Relaxed surfaces of MgTe (R-3m)

Miller indices refer to the conventional cell with roughly a = 4.2 Å, c = 30.9 Å. A slab's termination, or an adsorbate's site, needn't be the most stable one. Unless it was free, the lattice is the bulk crystal's, which may come from another functional.

A (01-15) slab (30 Mg and 30 Te atoms), relaxed in r2SCAN:
60
Lattice="8.4177 0 0 2.1044 11.9533 0 0 0 30.0157" pbc="T T F"
Mg 6.297 1.034 8.041
Te 8.412 10.336 8.202
Te 4.189 10.475 8.209
Te 4.237 6.273 8.621
Te 8.41 6.413 8.652
Mg 2.241 8.434 8.766
Mg 6.165 8.465 8.766
Te 4.13 2.296 8.995
Te 8.476 2.313 8.964
Mg 2.065 4.425 9.101
Mg 6.337 4.304 9.228
Mg 2.239 11.361 10.17
Mg 6.155 11.384 10.159
Mg 4.202 6.609 11.603
Mg 8.428 6.634 11.588
Te 2.115 8.723 11.59
Te 6.301 8.73 11.59
Te 2.102 4.519 11.931
Mg 4.244 2.424 11.992
Mg 8.382 2.42 11.996
Te 6.319 4.567 12.008
Te 6.315 0.32 12.094
Te 2.099 0.366 12.167
Mg 4.207 9.585 13.483
Mg 8.419 9.595 13.472
Te 4.2 6.862 14.667
Te 8.425 6.866 14.661
Mg 2.1 4.772 14.928
Mg 6.317 4.777 14.922
Te 4.209 2.691 15.008
Te 8.418 2.691 15.008
Mg 2.101 0.604 15.094
Mg 6.318 0.61 15.087
Te 6.322 10.474 15.349
Te 2.097 10.469 15.355
Mg 2.103 7.741 16.544
Mg 6.315 7.75 16.532
Te 6.319 5.016 17.848
Te 2.102 5.062 17.921
Te 2.099 0.815 18.007
Mg 4.174 2.958 18.023
Mg 8.453 2.962 18.02
Te 6.316 0.863 18.085
Te 4.221 8.605 18.426
Te 8.407 8.612 18.426
Mg 2.094 10.701 18.427
Mg 6.32 10.726 18.413
Mg 8.283 5.974 19.845
Mg 4.367 5.951 19.857
Mg 2.08 1.078 20.787
Mg 6.352 0.957 20.915
Te 4.288 3.086 21.021
Te 8.359 3.069 21.052
Mg 4.357 8.87 21.249
Mg 8.282 8.901 21.25
Te 2.112 10.923 21.364
Te 6.285 11.063 21.394
Te 6.333 6.86 21.807
Te 2.11 6.999 21.813
Mg 2.12 4.348 21.975

A (01-15) slab (15 Mg and 15 Te atoms), relaxed in r2SCAN with the first 12 atoms held:
30
Lattice="4.2088 0 0 2.1044 11.9533 0 0 0 28.7944" pbc="T T F"
Mg 2.104 7.741 12.217
Te 2.104 5.03 13.438
Mg 4.209 2.932 13.611
Te 2.104 0.839 13.787
Mg 2.104 10.699 13.962
Te 4.209 8.601 14.135
Mg 4.209 5.889 15.356
Te 4.209 3.177 16.577
Mg 2.104 1.079 16.75
Te 2.104 10.939 16.926
Mg 4.209 8.846 17.101
Te 2.104 6.748 17.274
Te 2.103 8.487 7.007
Te 2.106 4.372 7.387
Mg 4.206 6.537 7.51
Te 2.101 0.324 7.711
Mg 4.207 2.266 7.886
Mg 4.207 9.531 8.693
Mg 2.104 4.718 10.21
Te 4.209 6.831 10.396
Mg 2.104 0.482 10.524
Te 4.208 2.655 10.775
Te 2.104 10.426 11.019
Mg 2.104 4.158 18.359
Mg 2.105 10.706 19.691
Te 2.103 0.968 19.935
Mg 2.106 7.002 20.073
Te 4.21 8.962 20.404
Te 4.211 5.04 20.577
Mg 4.208 2.432 20.701

A (01-18) slab (15 Mg and 15 Te atoms), relaxed in r2SCAN:
30
Lattice="4.2088 0 0 0 14.1581 0 0 0 26.1004" pbc="T T F"
Te 0 4.858 7.142
Mg 2.104 6.72 7.629
Te 0 9.102 7.603
Mg 0 2.095 8.077
Mg 2.104 11.101 8.128
Te 0 13.361 8.12
Te 2.104 2.502 9.872
Mg 0 4.713 10.061
Mg 2.104 13.7 10.303
Te 2.104 6.714 10.481
Mg 0 8.805 10.508
Te 2.104 10.834 10.984
Te 0 14.102 12.441
Mg 2.104 2.015 12.763
Te 0 4.149 13.05
Mg 0 11.228 13.05
Mg 2.104 6.282 13.337
Te 0 8.354 13.659
Te 2.104 11.621 15.116
Te 2.104 1.583 15.619
Mg 0 13.65 15.592
Mg 2.104 8.756 15.798
Mg 0 3.585 16.039
Te 2.104 5.796 16.228
Mg 0 6.203 18.023
Te 0 9.095 17.98
Mg 2.104 11.355 17.972
Mg 2.104 1.578 18.471
Te 0 13.354 18.497
Te 0 3.439 18.958

A (01-12) slab (12 Mg and 12 Te atoms), relaxed in r2SCAN:
24
Lattice="4.2088 0 0 0 10.5774 0 0 0 28.1153" pbc="T T F"
Te 0 2.158 7.118
Mg 2.104 0.356 8.091
Mg 2.104 3.324 8.744
Te 0 8.844 8.651
Mg 2.104 7.117 9.703
Te 0 5.029 10.135
Te 2.104 1.35 10.833
Mg 0 9.926 11.38
Mg 0 2.779 12.305
Te 2.104 8.078 12.367
Mg 0 6.077 12.947
Te 2.104 4.188 13.821
Te 0 0.528 14.294
Mg 2.104 9.216 15.168
Te 0 7.215 15.748
Mg 2.104 1.936 15.81
Mg 2.104 5.367 16.735
Te 0 3.366 17.282
Te 2.104 10.264 17.98
Mg 0 8.176 18.412
Mg 0 1.392 19.371
Te 2.104 6.449 19.464
Mg 0 4.359 20.025
Te 2.104 2.558 20.997

A (1 1 -2 18) slab (24 Mg and 24 Te atoms), relaxed in r2SCAN:
48
Lattice="7.2899 0 0 2.43 16.2912 0 0 0 23.6322" pbc="T T F"
Te 5.909 4.966 7.002
Te 8.137 10.362 6.978
Te 6.246 15.798 7.042
Mg 4.779 2.2 7.527
Mg 6.951 7.652 7.489
Mg 7.31 13.061 7.507
Te 2.518 14.036 8.338
Te 2.372 3.188 8.43
Te 4.63 8.75 8.479
Mg 3.097 11.17 8.518
Mg 1.541 0.298 8.58
Mg 3.761 5.842 8.632
Mg 7.189 4.4 9.54
Te 1.233 7.009 9.737
Mg 7.152 9.932 9.73
Mg 7.315 15.284 9.74
Te 6.271 1.597 9.791
Te 5.965 12.551 9.921
Mg 3.633 2.656 11.048
Mg 3.488 13.506 11.057
Te 4.875 5.402 11.212
Mg 3.648 8.161 11.175
Te 2.326 10.793 11.208
Te 4.886 16.227 11.236
Te 1.319 3.829 12.424
Te 6.06 9.22 12.42
Te 8.479 14.686 12.396
Mg 7.287 6.461 12.457
Mg 7.447 1.116 12.575
Mg 7.302 11.966 12.584
Te 4.97 2.071 13.711
Te 4.664 13.025 13.841
Mg 3.783 4.691 13.902
Te 2.412 7.613 13.895
Mg 6.05 15.63 13.893
Mg 3.746 10.222 14.092
Mg 7.174 8.78 15
Mg 0.548 3.452 15.114
Mg 9.393 14.324 15.052
Te 6.305 5.873 15.153
Te 8.563 11.434 15.202
Te 1.127 0.586 15.294
Mg 3.625 1.561 16.125
Mg 3.984 6.97 16.143
Mg 6.155 12.423 16.105
Te 5.026 9.657 16.631
Te 7.118 15.116 16.59
Te 2.798 4.26 16.655
